Crystal record: Hf3RuC2N2 (R-3m)

Hf3RuC2N2 was modelled from Zr3TaC2N2 (R-3m; itself a constructed crystal) by replacing Zr by Hf, then replacing Ta by Ru.

VASP relaxed the cell in r2SCAN, with PBE PAW potentials (C, N, Ru_pv, Hf_pv), a 520 eV cutoff, Gaussian smearing of 0.1 eV. That geometry also served for RPA@r2SCAN (VASP). A copy was also relaxed with PBEsol (VASP) and the machine-learned potential PET-OMat-S.

Computing times, on virtual CPUs of a shared AMD EPYC server
Method | k-points | One run
r2SCAN (VASP) | 14×14×14 | not given
PBEsol (VASP) | 14×14×14 | not given
MS-B86bl (VASP) | 14×14×14 | not given
RPA@r2SCAN (VASP) | n/a | not given
PET-OMat-S | n/a | under 1 s on 1 CPU
PBEsol+DMFT (w2dynamics) | 12×12×12 | 13 min on 8 CPUs
One run is the wall time to compute the 8-atom cell from scratch, at fixed geometry with those k-points, plus any analysis of its bands, orbitals and charges, which differs between methods. The RPA's time for a cell covers about twenty starts of its program, on the primitive cell and several k-meshes, which count as one run. DMFT's k-points and times are for primitive cells, which can have fewer atoms, and one run covers its bands and all the iterations of its loop.

The formation energy's elemental references include diamond-cubic C. The RPA's numerical error is about 5 meV per atom in a crystal with a clear gap and 15 in one without, or at times three times that, so it doesn't resolve smaller differences. The density of states is a broadened average over interpolated bands, and can be 20% or more from the value at the Fermi level itself. A review of the runs doubts the density of states, as the k-mesh, or the interpolation on it, may be too coarse.

The crystal is trigonal, R-3m (No. 166, hexagonal axes), with a = 3.267 Å, c = 29.520 Å. Its sites are C 6c (0, 0, 0.1299); N 6c (0, 0, 0.3751); Hf 3a (0, 0, 0), 6c (0, 0, 0.2419); Ru 3b (0, 0, 1/2).

At 0 K, PET-OMat-S finds no imaginary vibration in a supercell of 32 atoms.

Method | Formation energy (eV/atom) | Volume per atom (Å³) | Bulk modulus (GPa) | Density of states at E_F (states/eV per atom)
r2SCAN | −1.161 | 11.37 | n/a | 0.31
PBEsol | −1.101 | 11.12 | n/a | 0.31
RPA@r2SCAN | −1.005 | n/a | n/a | n/a
PET-OMat-S | −1.027 | 11.44 | 247 | n/a

It has no band gap in r2SCAN, and the states at the Fermi level are mainly Ru d and Hf d. Dynamical mean-field theory (PBEsol+DMFT in w2dynamics; U = 4.8 eV and J = 0.62 eV on Ru d; a static U of 6 eV on N p) describes the paramagnet at 600 K. Such results depend on U and J, and some true Mott insulators stay metals. The paramagnet is a Fermi liquid. It has a mass enhancement of 1.1 and no large unscreened d moment.